Relaxed structures: MgAl2Se4 on ZrSSe

In the stack, the two sheets are strained by up to about 3% to share a cell.

The stack (Al14Mg7S7Se35Zr7), relaxed in r2SCAN+rVV10:
70
Lattice="10.0631 0 0 -5.0316 8.7149 0 0 0 30.1113" pbc="T T F"
S 4.309 0.832 7.03
S 0.724 2.07 7.03
S 7.187 3.313 7.03
S 3.6 4.568 7.031
S -0.001 5.81 7.03
S -3.599 7.051 7.03
S 2.874 8.307 7.03
Zr 0.001 0 8.378
Zr 6.471 1.249 8.387
Zr 2.879 2.485 8.382
Zr -0.717 3.733 8.381
Zr 5.746 4.978 8.382
Zr 2.157 6.23 8.38
Zr -1.441 7.467 8.381
Se 2.157 0.413 9.979
Se 8.63 1.656 9.977
Se 5.033 2.906 9.981
Se 1.444 4.154 9.955
Se -2.159 5.384 9.967
Se 4.311 6.646 9.977
Se 0.708 7.887 9.968
Se 0.308 0.169 13.498
Se 3.906 1.414 13.498
Se 7.495 2.664 13.502
Se 1.023 3.903 13.526
Se 4.623 5.144 13.503
Se -1.844 6.401 13.514
Se 1.756 7.638 13.513
Al 8.22 0.589 14.589
Al 1.749 1.822 14.588
Al 5.342 3.073 14.591
Al -1.135 4.322 14.596
Al 2.47 5.564 14.597
Al 6.057 6.808 14.587
Al -0.406 8.059 14.59
Se 8.212 0.588 16.87
Se 1.748 1.826 16.868
Se 5.343 3.078 16.871
Se -1.128 4.314 16.876
Se 2.467 5.565 16.876
Se 6.064 6.817 16.868
Se -0.409 8.054 16.87
Mg 0.301 0.175 18.326
Mg 3.9 1.416 18.319
Mg 7.497 2.661 18.34
Mg 1.032 3.895 18.331
Mg 4.636 5.16 18.33
Mg -1.841 6.388 18.327
Mg 1.738 7.651 18.332
Se 6.056 1.002 19.783
Se -0.41 2.245 19.785
Se 3.191 3.493 19.781
Se 6.781 4.736 19.784
Se 0.313 5.976 19.781
Se 3.901 7.228 19.781
Se -2.565 8.469 19.778
Al 6.06 0.999 22.06
Al -0.409 2.244 22.063
Al 3.184 3.488 22.059
Al 6.779 4.737 22.062
Al 0.31 5.98 22.059
Al 3.904 7.225 22.059
Al -2.565 8.47 22.056
Se 0.311 0.169 23.142
Se 3.904 1.413 23.142
Se 7.497 2.66 23.141
Se 1.028 3.905 23.141
Se 4.622 5.15 23.141
Se -1.846 6.397 23.141
Se 1.748 7.639 23.141
